Relaxed structures: Fd-3m ZnCr2O4(100) on P63mc BeO(10-10)

2 cells of ZnCr2O4(100) on 6 of BeO(10-10), with [001] along [1-210]; the film is strained by +4.7% and −2.1% in the plane and −1.4% along its normal. The learned potential PET-MAD placed the film on the substrate, for up to three pairs of terminations. DFT then relaxed up to 6 Å on each side of the interface, with the rest of the substrate held and the rest of the film rigid, and the same atoms of each slab alone.

The interface (84 Be, 36 Cr, 156 O and 18 Zn atoms), relaxed in r2SCAN+rVV10:
294
Lattice="8.0661 0 0 0 8.7324 0 0 0 48" pbc="T T F"
O 2.688 2.743 6.528
O 5.376 2.743 6.528
O 8.065 2.743 6.528
O 2.688 7.109 6.528
O 5.376 7.109 6.528
O 8.065 7.109 6.528
Be 2.687 4.226 6.751
Be 5.376 4.226 6.751
Be 8.065 4.226 6.751
Be 2.687 8.592 6.751
Be 5.376 8.592 6.751
Be 8.065 8.592 6.751
O 1.342 0.538 7.228
O 4.031 0.538 7.228
O 6.72 0.538 7.228
Be 1.344 2.197 7.163
Be 4.032 2.197 7.163
Be 6.721 2.197 7.163
O 1.342 4.905 7.228
O 4.031 4.905 7.228
O 6.72 4.905 7.228
Be 1.344 6.563 7.163
Be 4.032 6.563 7.163
Be 6.721 6.563 7.163
O 1.343 2.722 8.821
O 4.032 2.722 8.821
O 6.721 2.722 8.821
O 1.343 7.088 8.821
O 4.032 7.088 8.821
O 6.721 7.088 8.821
Be 1.344 4.351 8.852
Be 4.033 4.351 8.852
Be 6.722 4.351 8.852
Be 1.344 8.717 8.852
Be 4.033 8.717 8.852
Be 6.722 8.717 8.852
O 0 0.537 9.579
O 2.689 0.537 9.579
O 5.377 0.537 9.579
Be 0 2.193 9.573
Be 2.688 2.193 9.573
Be 5.377 2.193 9.573
O 0 4.903 9.579
O 2.689 4.903 9.579
O 5.377 4.903 9.579
Be 0 6.559 9.573
Be 2.688 6.559 9.573
Be 5.377 6.559 9.573
Be 0 0 11.134
Be 2.689 0 11.134
Be 5.377 0 11.134
O 0 2.716 11.134
O 2.689 2.716 11.134
O 5.377 2.716 11.134
Be 0 4.366 11.134
Be 2.689 4.366 11.134
Be 5.377 4.366 11.134
O 0 7.082 11.134
O 2.689 7.082 11.134
O 5.377 7.082 11.134
O 1.344 0.533 11.91
O 4.033 0.533 11.91
O 6.722 0.533 11.91
Be 1.344 2.183 11.91
Be 4.033 2.183 11.91
Be 6.722 2.183 11.91
O 1.344 4.899 11.91
O 4.033 4.899 11.91
O 6.722 4.899 11.91
Be 1.344 6.549 11.91
Be 4.033 6.549 11.91
Be 6.722 6.549 11.91
Be 1.344 0 13.462
Be 4.033 0 13.462
Be 6.722 0 13.462
O 1.344 2.716 13.462
O 4.033 2.716 13.462
O 6.722 2.716 13.462
Be 1.344 4.366 13.462
Be 4.033 4.366 13.462
Be 6.722 4.366 13.462
O 1.344 7.082 13.462
O 4.033 7.082 13.462
O 6.722 7.082 13.462
O 0 0.533 14.238
O 2.689 0.533 14.238
O 5.377 0.533 14.238
Be 0 2.183 14.238
Be 2.689 2.183 14.238
Be 5.377 2.183 14.238
O 0 4.899 14.238
O 2.689 4.899 14.238
O 5.377 4.899 14.238
Be 0 6.549 14.238
Be 2.689 6.549 14.238
Be 5.377 6.549 14.238
Be 0 0 15.791
Be 2.689 0 15.791
Be 5.377 0 15.791
O 0 2.716 15.791
O 2.689 2.716 15.791
O 5.377 2.716 15.791
Be 0 4.366 15.791
Be 2.689 4.366 15.791
Be 5.377 4.366 15.791
O 0 7.082 15.791
O 2.689 7.082 15.791
O 5.377 7.082 15.791
O 1.344 0.533 16.567
O 4.033 0.533 16.567
O 6.722 0.533 16.567
Be 1.344 2.183 16.567
Be 4.033 2.183 16.567
Be 6.722 2.183 16.567
O 1.344 4.899 16.567
O 4.033 4.899 16.567
O 6.722 4.899 16.567
Be 1.344 6.549 16.567
Be 4.033 6.549 16.567
Be 6.722 6.549 16.567
Be 1.365 0.003 18.113
O 1.367 2.715 18.105
O 6.706 2.714 18.098
Be 1.344 4.369 18.12
Be 4.025 4.364 18.134
Be 6.728 4.364 18.108
O 1.348 7.09 18.116
O 4.016 7.085 18.142
O 6.707 7.084 18.108
Be 6.699 8.731 18.11
Be 4.032 0.009 18.154
O 4.038 2.709 18.164
O 8.058 0.539 18.837
Be 0.001 2.2 18.809
Be 0.009 6.529 18.84
O 2.687 0.534 18.932
O 5.389 0.527 18.946
Be 2.693 2.179 18.945
Be 5.391 2.165 18.938
O 2.671 4.898 18.894
O 5.394 4.895 18.87
O 8.063 4.911 18.874
Be 2.66 6.547 18.939
Be 5.358 6.547 18.869
O 0.003 2.764 20.289
Be 8.056 8.691 20.308
Be 5.435 4.318 20.417
O 8.028 7.075 20.382
Be 2.724 0.007 20.545
O 5.457 2.676 20.538
Be 0.018 4.405 20.505
Be 2.618 4.366 20.485
O 2.636 7.101 20.535
O 5.374 7.098 20.468
Be 5.346 0.01 20.576
O 2.655 2.712 20.56
Be 6.708 6.424 20.943
O 4.055 4.885 21.025
Be 1.224 2.218 21.14
O 1.279 0.584 21.155
Be 6.894 2.153 21.185
O 1.333 4.928 21.248
O 6.701 4.923 21.226
Be 4.006 6.527 21.173
O 4.03 0.545 21.299
O 6.832 0.505 21.282
Be 1.231 6.505 21.337
Be 4.059 2.138 21.355
O 8.043 2.271 22.575
Cr 0.175 0.332 22.694
O 4.097 6.532 22.777
O 0.681 7.233 22.808
O 4.199 2.871 22.861
Cr 4.337 4.71 22.89
Zn 7.554 3.396 23.934
Zn 3.416 7.813 23.888
O 0.094 0.22 24.667
Cr 4.141 2.541 24.747
Cr 0.208 6.918 24.674
O 6.312 7.153 24.736
O 2.205 2.779 24.819
O 0.226 4.882 24.849
Cr 6.209 0.305 24.897
O 4.219 0.507 24.854
O 6.157 2.356 24.89
O 4.169 4.549 24.852
Cr 2.211 4.676 24.92
O 2.17 6.716 24.941
Zn 1.186 1.474 25.797
Zn 5.287 5.889 25.786
O 0.195 6.743 26.744
Cr 4.168 0.364 26.849
O 6.166 0.533 26.794
O 4.223 2.356 26.776
Cr 6.189 2.559 26.843
Cr 0.142 4.743 26.846
O 2.132 4.899 26.817
O 2.194 0.203 26.926
O 0.099 2.717 26.927
O 6.245 4.578 26.932
Cr 2.168 6.915 26.86
O 4.154 7.086 26.932
Zn 3.204 3.612 27.873
Zn 7.238 7.975 27.866
O 4.124 0.206 28.822
O 6.244 2.716 28.823
O 0.091 4.572 28.822
O 2.211 7.082 28.823
Cr 2.159 0.37 28.904
Cr 0.143 2.553 28.905
Cr 6.192 4.736 28.904
Cr 4.176 6.919 28.905
O 0.195 0.532 28.986
O 2.108 2.389 28.986
O 4.228 4.898 28.986
O 6.141 6.756 28.986
Zn 5.183 1.46 29.922
Zn 1.15 5.827 29.922
O 2.11 0.509 30.884
O 0.194 2.413 30.885
O 6.143 4.875 30.884
O 4.227 6.78 30.885
O 6.245 0.23 31.036
Cr 0.143 0.369 30.959
Cr 2.16 2.552 30.961
O 4.126 2.691 31.038
O 2.211 4.596 31.036
Cr 4.176 4.735 30.959
Cr 6.193 6.918 30.961
O 0.093 7.058 31.038
Zn 7.2 3.644 31.998
Zn 3.167 8.01 31.998
O 0.091 0.206 32.934
O 2.211 2.716 32.935
O 4.124 4.572 32.934
O 6.244 7.082 32.935
Cr 6.192 0.37 33.016
Cr 4.176 2.553 33.017
Cr 2.159 4.736 33.016
Cr 0.143 6.919 33.017
O 4.228 0.532 33.099
O 6.141 2.389 33.098
O 0.195 4.898 33.099
O 2.108 6.756 33.098
Zn 1.15 1.46 34.034
Zn 5.183 5.827 34.034
O 6.143 0.509 34.996
O 4.227 2.413 34.997
O 2.11 4.875 34.996
O 0.194 6.78 34.997
O 2.211 0.23 35.149
Cr 4.176 0.369 35.072
Cr 6.193 2.552 35.073
O 0.093 2.691 35.15
O 6.245 4.596 35.149
Cr 0.143 4.735 35.072
Cr 2.16 6.918 35.073
O 4.126 7.058 35.15
Zn 3.17 3.646 36.074
Zn 7.203 8.012 36.074
O 4.109 0.234 37.053
Cr 2.145 0.35 37.137
Cr 0.162 2.564 37.128
O 6.262 2.695 37.053
O 0.076 4.6 37.053
Cr 6.178 4.716 37.137
Cr 4.195 6.931 37.128
O 2.229 7.061 37.053
O 0.186 0.525 37.179
O 2.12 2.392 37.167
O 4.22 4.892 37.179
O 6.153 6.759 37.167
Zn 5.14 1.502 38.152
Zn 1.107 5.868 38.152
Cr 0.082 0.377 39.119
O 2.038 0.499 39.141
O 0.3 2.406 39.098
Cr 2.236 2.525 39.105
Cr 4.115 4.743 39.119
O 6.071 4.865 39.141
O 4.333 6.773 39.098
Cr 6.269 6.891 39.105
O 4.087 2.786 39.282
O 0.054 7.152 39.282
O 6.231 0.217 39.355
O 2.198 4.583 39.355
Zn 7.211 3.6 40.373
Zn 3.178 7.966 40.373
Cr 5.468 1.178 41.047
Cr 1.435 5.545 41.047
O 3.907 0.601 41.391
O 6.85 2.102 41.434
O 7.94 4.967 41.391
O 2.817 6.468 41.434

The strained slab of Fd-3m ZnCr2O4(100) alone (36 Cr, 72 O and 18 Zn atoms), relaxed in r2SCAN+rVV10:
126
Lattice="8.0661 0 0 0 8.7324 0 0 0 32" pbc="T T F"
O 4.223 7.163 6.626
O 8.021 2.226 6.677
O 6.37 5.035 6.714
O 1.037 7.82 7.033
Cr 8.03 0.575 7.065
Cr 5.688 6.506 7.063
Zn 7.26 3.618 7.743
Zn 2.897 8.012 7.734
O 6.253 7.053 8.734
Cr 6.116 0.359 8.794
O 4.09 0.524 8.842
O 2.206 2.749 8.819
O 4.103 4.508 8.834
Cr 0.271 6.991 8.795
O 0.006 0.247 8.939
O 6.088 2.388 8.901
Cr 4.095 2.584 8.93
O 0.228 4.919 8.875
Cr 2.211 4.656 8.973
O 2.18 6.671 9.014
Zn 1.177 1.523 9.88
Zn 5.13 5.775 9.876
O 4.175 2.357 10.828
O 0.149 6.742 10.786
Cr 4.128 0.336 10.863
O 6.069 0.53 10.854
Cr 6.164 2.533 10.871
Cr 0.103 4.736 10.863
O 2.087 4.878 10.872
Cr 2.137 6.903 10.919
O 2.155 0.186 10.977
O 0.064 2.722 10.978
O 6.208 4.559 10.973
O 4.119 7.063 10.978
Zn 3.147 3.619 11.95
Zn 7.16 8.007 11.886
O 4.089 0.197 12.863
Cr 2.124 0.361 12.945
Cr 0.108 2.544 12.946
O 6.209 2.707 12.864
O 0.056 4.563 12.863
Cr 6.157 4.728 12.945
Cr 4.141 6.911 12.946
O 2.176 7.073 12.864
O 0.16 0.523 13.028
O 2.073 2.381 13.027
O 4.193 4.889 13.028
O 6.106 6.747 13.027
Zn 5.148 1.452 13.963
Zn 1.115 5.818 13.963
O 2.075 0.5 14.925
O 0.159 2.405 14.926
O 6.108 4.866 14.925
O 4.192 6.771 14.926
Cr 0.109 0.36 15.001
Cr 2.125 2.544 15.002
Cr 4.142 4.726 15.001
Cr 6.158 6.91 15.002
O 6.21 0.221 15.078
O 4.091 2.683 15.079
O 2.176 4.588 15.078
O 0.058 7.049 15.079
Zn 7.165 3.635 16.039
Zn 3.132 8.001 16.039
O 0.056 0.197 16.975
O 2.176 2.707 16.976
O 4.089 4.563 16.975
O 6.209 7.073 16.976
Cr 6.157 0.361 17.058
O 4.193 0.523 17.14
O 6.106 2.381 17.14
Cr 4.141 2.544 17.059
Cr 2.124 4.728 17.058
O 0.16 4.889 17.14
O 2.073 6.747 17.14
Cr 0.108 6.911 17.059
Zn 1.115 1.452 18.076
Zn 5.148 5.818 18.076
O 6.108 0.5 19.038
O 4.192 2.405 19.038
O 2.075 4.866 19.038
O 0.159 6.771 19.038
Cr 4.142 0.36 19.113
Cr 6.158 2.544 19.115
Cr 0.109 4.726 19.113
Cr 2.125 6.91 19.115
O 2.176 0.221 19.19
O 0.058 2.683 19.191
O 6.21 4.588 19.19
O 4.091 7.049 19.191
Zn 3.135 3.637 20.115
Zn 7.168 8.004 20.115
O 4.074 0.225 21.094
O 6.227 2.686 21.094
O 0.041 4.591 21.094
O 2.194 7.052 21.094
Cr 2.11 0.341 21.178
O 0.151 0.517 21.22
O 2.085 2.384 21.209
Cr 0.127 2.556 21.169
Cr 6.143 4.707 21.178
O 4.185 4.883 21.22
O 6.119 6.75 21.209
Cr 4.16 6.922 21.169
Zn 5.105 1.493 22.193
Zn 1.072 5.859 22.193
O 0.266 2.398 23.139
Cr 2.201 2.516 23.147
O 4.298 6.764 23.139
Cr 6.234 6.883 23.147
Cr 0.048 0.368 23.16
O 2.003 0.49 23.182
Cr 4.08 4.734 23.16
O 6.036 4.856 23.182
O 4.053 2.777 23.323
O 0.019 7.143 23.323
O 6.196 0.208 23.396
O 2.163 4.574 23.396
Zn 7.176 3.592 24.414
Zn 3.143 7.958 24.414
Cr 5.433 1.17 25.088
Cr 1.4 5.536 25.088
O 3.872 0.592 25.432
O 7.905 4.959 25.432
O 6.815 2.093 25.475
O 2.782 6.459 25.475

The interface (84 Be, 36 Cr, 156 O and 18 Zn atoms), relaxed in r2SCAN+rVV10:
294
Lattice="8.0661 0 0 0 8.7324 0 0 0 48" pbc="T T F"
O 2.688 2.743 6.546
O 5.376 2.743 6.546
O 8.065 2.743 6.546
O 2.688 7.109 6.546
O 5.376 7.109 6.546
O 8.065 7.109 6.546
Be 2.687 4.226 6.768
Be 5.376 4.226 6.768
Be 8.065 4.226 6.768
Be 2.687 8.592 6.768
Be 5.376 8.592 6.768
Be 8.065 8.592 6.768
O 1.342 0.538 7.246
O 4.031 0.538 7.246
O 6.72 0.538 7.246
Be 1.344 2.197 7.18
Be 4.032 2.197 7.18
Be 6.721 2.197 7.18
O 1.342 4.905 7.246
O 4.031 4.905 7.246
O 6.72 4.905 7.246
Be 1.344 6.563 7.18
Be 4.032 6.563 7.18
Be 6.721 6.563 7.18
O 1.343 2.722 8.838
O 4.032 2.722 8.838
O 6.721 2.722 8.838
O 1.343 7.088 8.838
O 4.032 7.088 8.838
O 6.721 7.088 8.838
Be 1.344 4.351 8.869
Be 4.033 4.351 8.869
Be 6.722 4.351 8.869
Be 1.344 8.717 8.869
Be 4.033 8.717 8.869
Be 6.722 8.717 8.869
O 0 0.537 9.597
O 2.689 0.537 9.597
O 5.377 0.537 9.597
Be 0 2.193 9.59
Be 2.688 2.193 9.59
Be 5.377 2.193 9.59
O 0 4.903 9.597
O 2.689 4.903 9.597
O 5.377 4.903 9.597
Be 0 6.559 9.59
Be 2.688 6.559 9.59
Be 5.377 6.559 9.59
Be 0 0 11.151
Be 2.689 0 11.151
Be 5.377 0 11.151
O 0 2.716 11.151
O 2.689 2.716 11.151
O 5.377 2.716 11.151
Be 0 4.366 11.151
Be 2.689 4.366 11.151
Be 5.377 4.366 11.151
O 0 7.082 11.151
O 2.689 7.082 11.151
O 5.377 7.082 11.151
O 1.344 0.533 11.927
O 4.033 0.533 11.927
O 6.722 0.533 11.927
Be 1.344 2.183 11.927
Be 4.033 2.183 11.927
Be 6.722 2.183 11.927
O 1.344 4.899 11.927
O 4.033 4.899 11.927
O 6.722 4.899 11.927
Be 1.344 6.549 11.927
Be 4.033 6.549 11.927
Be 6.722 6.549 11.927
Be 1.344 0 13.479
Be 4.033 0 13.479
Be 6.722 0 13.479
O 1.344 2.716 13.479
O 4.033 2.716 13.479
O 6.722 2.716 13.479
Be 1.344 4.366 13.479
Be 4.033 4.366 13.479
Be 6.722 4.366 13.479
O 1.344 7.082 13.479
O 4.033 7.082 13.479
O 6.722 7.082 13.479
O 0 0.533 14.256
O 2.689 0.533 14.256
O 5.377 0.533 14.256
Be 0 2.183 14.256
Be 2.689 2.183 14.256
Be 5.377 2.183 14.256
O 0 4.899 14.256
O 2.689 4.899 14.256
O 5.377 4.899 14.256
Be 0 6.549 14.256
Be 2.689 6.549 14.256
Be 5.377 6.549 14.256
Be 0 0 15.808
Be 2.689 0 15.808
Be 5.377 0 15.808
O 0 2.716 15.808
O 2.689 2.716 15.808
O 5.377 2.716 15.808
Be 0 4.366 15.808
Be 2.689 4.366 15.808
Be 5.377 4.366 15.808
O 0 7.082 15.808
O 2.689 7.082 15.808
O 5.377 7.082 15.808
O 1.344 0.533 16.584
O 4.033 0.533 16.584
O 6.722 0.533 16.584
Be 1.344 2.183 16.584
Be 4.033 2.183 16.584
Be 6.722 2.183 16.584
O 1.344 4.899 16.584
O 4.033 4.899 16.584
O 6.722 4.899 16.584
Be 1.344 6.549 16.584
Be 4.033 6.549 16.584
Be 6.722 6.549 16.584
Be 4.021 0.009 18.14
Be 6.716 0.011 18.138
O 1.338 2.71 18.103
O 4.047 2.73 18.134
O 6.693 2.736 18.14
Be 1.344 4.365 18.131
Be 4.041 4.381 18.146
Be 6.702 4.388 18.149
O 1.338 7.082 18.129
O 4.042 7.092 18.153
O 6.7 7.092 18.157
Be 1.34 8.73 18.151
Be 2.713 2.163 18.828
Be 8.027 2.173 18.835
O 2.688 0.523 18.92
O 8.047 0.529 18.914
O 5.369 0.579 18.89
O 0.009 4.912 18.887
O 2.688 4.907 18.916
O 5.359 4.915 18.933
Be 2.696 6.552 18.88
Be 8.045 6.552 18.886
Be 5.366 2.233 18.984
Be 5.37 6.553 18.968
O 2.653 2.699 20.339
Be 5.36 0.161 20.408
O 0.012 2.71 20.359
Be 7.993 4.366 20.448
Be 2.737 4.342 20.476
O 0.022 7.075 20.465
O 2.649 7.056 20.453
O 5.353 2.742 20.637
Be 5.393 4.386 20.586
O 5.349 7.171 20.599
Be 2.687 8.712 20.597
Be 8.027 8.727 20.557
Be 1.331 1.969 20.754
Be 1.333 6.4 20.95
O 1.313 0.536 21.223
O 6.734 4.944 21.152
O 4.05 0.585 21.284
O 6.666 0.601 21.286
Be 6.822 2.231 21.349
O 1.346 4.856 21.253
O 4.027 4.902 21.294
Be 3.926 6.482 21.297
Be 6.809 6.475 21.325
Be 3.847 2.196 21.361
Cr 5.311 8.109 22.59
O 3.006 2.859 22.729
O 7.597 2.862 22.727
Cr 1.265 3.485 22.774
O 3.797 7.089 22.753
O 6.875 7.159 22.784
Zn 4.071 4.327 23.455
Zn 7.943 8.433 23.743
O 5.237 3.153 24.644
Cr 7.236 3.218 24.617
Cr 3.265 7.577 24.578
O 5.221 7.943 24.589
O 3.27 0.795 24.651
O 7.154 1.183 24.718
O 1.144 3.428 24.688
O 7.334 5.171 24.692
O 3.136 5.534 24.714
O 1.238 7.412 24.669
Cr 5.116 1.131 24.777
Cr 1.116 5.418 24.82
Zn 6.255 6.515 25.544
Zn 2.27 2.105 25.615
O 7.165 3.099 26.613
O 3.156 7.468 26.583
Cr 7.223 1.091 26.682
O 5.241 1.316 26.665
Cr 5.207 3.338 26.66
O 5.174 5.333 26.743
Cr 3.208 5.452 26.674
O 1.232 5.649 26.688
Cr 1.188 7.673 26.675
O 7.268 7.806 26.736
O 1.129 0.934 26.752
O 3.234 3.444 26.753
Zn 0.127 4.351 27.716
Zn 4.171 8.727 27.704
O 7.279 0.946 28.643
O 5.158 3.457 28.642
O 3.246 5.312 28.643
O 1.125 7.823 28.642
Cr 1.177 1.109 28.725
Cr 3.194 3.292 28.724
Cr 5.21 5.475 28.725
Cr 7.227 7.658 28.724
O 3.143 1.273 28.806
O 1.229 3.131 28.807
O 7.176 5.639 28.806
O 5.262 7.497 28.807
Zn 6.218 2.202 29.742
Zn 2.184 6.568 29.742
O 1.228 1.249 30.705
O 3.144 3.153 30.704
O 5.261 5.615 30.705
O 7.177 7.52 30.704
Cr 3.194 1.11 30.781
Cr 1.178 3.294 30.779
Cr 7.227 5.476 30.781
Cr 5.211 7.66 30.779
O 5.16 0.971 30.858
O 7.279 3.432 30.857
O 1.127 5.337 30.858
O 3.246 7.798 30.857
Zn 0.168 0.018 31.818
Zn 4.201 4.385 31.818
O 3.246 0.946 32.755
Cr 5.21 1.109 32.838
Cr 7.227 3.292 32.837
O 1.125 3.457 32.754
O 7.279 5.312 32.755
Cr 1.177 5.475 32.838
Cr 3.194 7.658 32.837
O 5.158 7.823 32.754
O 7.176 1.273 32.919
O 5.262 3.131 32.919
O 3.143 5.639 32.919
O 1.229 7.497 32.919
Zn 2.184 2.202 33.855
Zn 6.218 6.568 33.855
O 5.261 1.249 34.817
O 7.177 3.153 34.817
O 1.228 5.615 34.817
O 3.144 7.52 34.817
Cr 7.227 1.11 34.894
Cr 5.211 3.294 34.892
Cr 3.194 5.476 34.894
Cr 1.178 7.66 34.892
O 1.127 0.971 34.97
O 3.246 3.432 34.969
O 5.16 5.337 34.97
O 7.279 7.798 34.969
Zn 0.22 4.337 35.922
Zn 4.253 8.703 35.922
O 7.3 0.966 36.869
Cr 1.186 1.134 36.941
O 3.159 1.274 36.93
Cr 3.181 3.317 36.949
O 5.134 3.425 36.864
O 3.267 5.332 36.869
Cr 5.219 5.5 36.941
O 7.192 5.641 36.93
Cr 7.214 7.683 36.949
O 1.101 7.792 36.864
O 1.263 3.14 37.1
O 5.296 7.507 37.1
Zn 6.16 2.127 37.973
Zn 2.127 6.493 37.973
Cr 3.31 1.054 38.81
Cr 7.343 5.42 38.81
O 1.359 1.183 38.902
O 5.392 5.55 38.902
O 3.194 3.106 38.996
O 7.225 3.449 39.023
O 7.227 7.472 38.996
O 3.192 7.816 39.023
O 5.136 0.886 39.1
O 1.103 5.252 39.1
Cr 1.222 3.279 39.2
Cr 5.255 7.646 39.2
Zn 4.581 4.079 39.934
Zn 0.548 8.445 39.934
O 0.809 2.908 41.017
Cr 7.156 3.187 40.969
O 4.842 7.275 41.017
Cr 3.123 7.553 40.969
O 5.548 3.586 41.444
O 1.515 7.952 41.444

The strained slab of Fd-3m ZnCr2O4(100) alone (36 Cr, 72 O and 18 Zn atoms), relaxed in r2SCAN+rVV10:
126
Lattice="8.0661 0 0 0 8.7324 0 0 0 33.6" pbc="T T F"
O 2.778 3.707 7.314
O 6.811 8.073 7.314
O 7.62 3.265 7.657
O 3.587 7.631 7.657
Cr 1.273 2.952 7.779
Cr 5.305 7.318 7.779
Zn 3.905 4.153 8.708
Zn 7.937 8.519 8.708
Cr 7.246 3.342 9.535
Cr 3.213 7.708 9.535
O 3.279 0.948 9.582
O 5.228 3.129 9.646
O 1.18 3.466 9.622
O 7.312 5.314 9.582
O 1.195 7.496 9.646
O 5.212 7.832 9.622
Cr 5.155 1.111 9.7
O 7.17 1.289 9.703
Cr 1.122 5.477 9.7
O 3.137 5.655 9.703
Zn 2.253 2.149 10.678
Zn 6.286 6.515 10.678
O 5.244 1.306 11.596
O 7.168 3.159 11.585
O 1.211 5.673 11.596
O 3.135 7.525 11.585
O 1.129 0.966 11.749
Cr 7.23 1.154 11.658
Cr 5.213 3.334 11.658
O 3.238 3.492 11.74
O 5.162 5.332 11.749
Cr 3.197 5.521 11.658
Cr 1.18 7.7 11.658
O 7.271 7.858 11.74
Zn 4.172 0.026 12.696
Zn 0.139 4.392 12.695
O 7.275 0.979 13.634
O 5.155 3.489 13.634
O 3.242 5.345 13.634
O 1.122 7.856 13.634
Cr 1.174 1.142 13.717
Cr 3.19 3.325 13.716
Cr 5.207 5.508 13.717
Cr 7.223 7.691 13.716
O 3.139 1.306 13.798
O 1.226 3.163 13.798
O 7.172 5.672 13.798
O 5.259 7.53 13.798
Zn 6.214 2.235 14.734
Zn 2.181 6.601 14.734
O 1.225 1.282 15.696
O 3.141 3.186 15.696
O 5.258 5.648 15.696
O 7.174 7.552 15.696
O 5.157 1.004 15.849
Cr 3.191 1.143 15.773
Cr 1.175 3.327 15.771
O 7.276 3.465 15.848
O 1.124 5.37 15.849
Cr 7.224 5.509 15.773
Cr 5.208 7.693 15.771
O 3.243 7.831 15.848
Zn 0.165 0.051 16.81
Zn 4.198 4.418 16.81
O 3.242 0.979 17.747
O 1.122 3.489 17.746
O 7.275 5.345 17.747
O 5.155 7.856 17.746
Cr 5.207 1.142 17.829
Cr 7.223 3.325 17.828
Cr 1.174 5.508 17.829
Cr 3.19 7.691 17.828
O 7.172 1.306 17.91
O 5.259 3.163 17.91
O 3.139 5.672 17.91
O 1.226 7.53 17.91
Zn 2.181 2.235 18.846
Zn 6.214 6.601 18.846
O 5.258 1.282 19.808
O 7.174 3.186 19.808
O 1.225 5.648 19.808
O 3.141 7.552 19.808
Cr 7.224 1.143 19.885
Cr 5.208 3.327 19.883
Cr 3.191 5.509 19.885
Cr 1.175 7.693 19.883
O 1.124 1.004 19.961
O 3.243 3.465 19.96
O 5.157 5.37 19.961
O 7.276 7.831 19.96
Zn 4.249 0.004 20.914
Zn 0.216 4.37 20.914
O 7.296 0.998 21.86
Cr 1.183 1.167 21.932
O 3.155 1.307 21.921
Cr 3.178 3.35 21.941
O 5.13 3.458 21.855
O 3.263 5.365 21.86
Cr 5.216 5.533 21.932
O 7.188 5.673 21.921
Cr 7.211 7.716 21.941
O 1.097 7.824 21.855
O 1.259 3.173 22.092
O 5.292 7.54 22.092
Zn 6.156 2.16 22.965
Zn 2.123 6.526 22.965
Cr 3.306 1.087 23.802
Cr 7.339 5.453 23.802
O 1.356 1.216 23.893
O 5.389 5.583 23.893
O 3.191 3.138 23.988
O 7.221 3.482 24.014
O 7.224 7.505 23.988
O 3.188 7.848 24.014
O 5.133 0.919 24.092
O 1.099 5.285 24.092
Cr 1.219 3.312 24.192
Cr 5.252 7.678 24.192
Zn 4.578 4.112 24.925
Zn 0.545 8.478 24.925
O 0.806 2.941 26.008
Cr 7.152 3.22 25.96
O 4.839 7.308 26.008
Cr 3.119 7.586 25.96
O 5.544 3.619 26.436
O 1.511 7.985 26.436
